Relaxed surfaces of FeMn7 (Im-3m)

Miller indices refer to the conventional cell with roughly a = 6.0 Å. A slab's termination, or an adsorbate's site, needn't be the most stable one. Unless it was free, the lattice is the bulk crystal's, which may come from another functional.

A (332) slab (8 Fe and 56 Mn atoms, net moment 40.9 μB), relaxed in r2SCAN with the first 28 atoms held:
64
Lattice="8.5262 0 0 0 9.9978 0 0 0 24.5629" pbc="T T F"
Mn 0 3.636 10.353
Fe 4.263 3.636 10.353
Mn 0 8.634 10.353
Mn 4.263 8.634 10.353
Mn 2.132 0 10.996
Mn 6.395 0 10.996
Mn 2.132 4.999 10.996
Mn 6.395 4.999 10.996
Mn 0 1.363 11.639
Mn 4.263 1.363 11.639
Fe 0 6.362 11.639
Mn 4.263 6.362 11.639
Mn 2.132 2.727 12.281
Mn 6.395 2.727 12.281
Mn 2.132 7.726 12.281
Mn 6.395 7.726 12.281
Mn 0 4.09 12.924
Mn 4.263 4.09 12.924
Mn 0 9.089 12.924
Fe 4.263 9.089 12.924
Mn 2.132 0.454 13.567
Mn 6.395 0.454 13.567
Mn 2.132 5.453 13.567
Mn 6.395 5.453 13.567
Fe 0 1.818 14.21
Mn 4.263 1.818 14.21
Mn 0 6.817 14.21
Mn 4.263 6.817 14.21
Mn 2.039 1.781 7.181
Mn 6.487 1.781 7.181
Mn 0 8.212 7.784
Mn 0 3.211 7.853
Mn 4.263 3.184 7.886
Fe 4.263 8.172 8.011
Mn 2.145 4.58 8.399
Mn 6.381 4.58 8.399
Mn 2.045 9.576 8.529
Mn 6.481 9.576 8.529
Mn 4.263 0.837 8.9
Fe 0 0.921 9.024
Mn 4.263 5.82 9.161
Mn 0 5.899 9.179
Mn 2.153 7.244 9.555
Mn 6.373 7.244 9.555
Mn 2.133 2.29 9.673
Mn 6.393 2.29 9.673
Mn 2.11 3.199 14.926
Mn 6.416 3.199 14.926
Mn 2.165 8.156 14.89
Mn 6.361 8.156 14.89
Fe 4.263 4.565 15.267
Mn 0 4.58 15.458
Mn 0 9.566 15.545
Mn 4.263 9.556 15.665
Mn 2.139 0.916 16.057
Mn 6.388 0.916 16.057
Mn 2.25 5.711 16.215
Mn 6.276 5.711 16.215
Fe 0 7.046 16.592
Mn 0 2.273 16.693
Mn 4.263 2.601 16.704
Mn 4.263 7.21 16.783
Mn 1.865 8.551 17.389
Mn 6.661 8.551 17.389
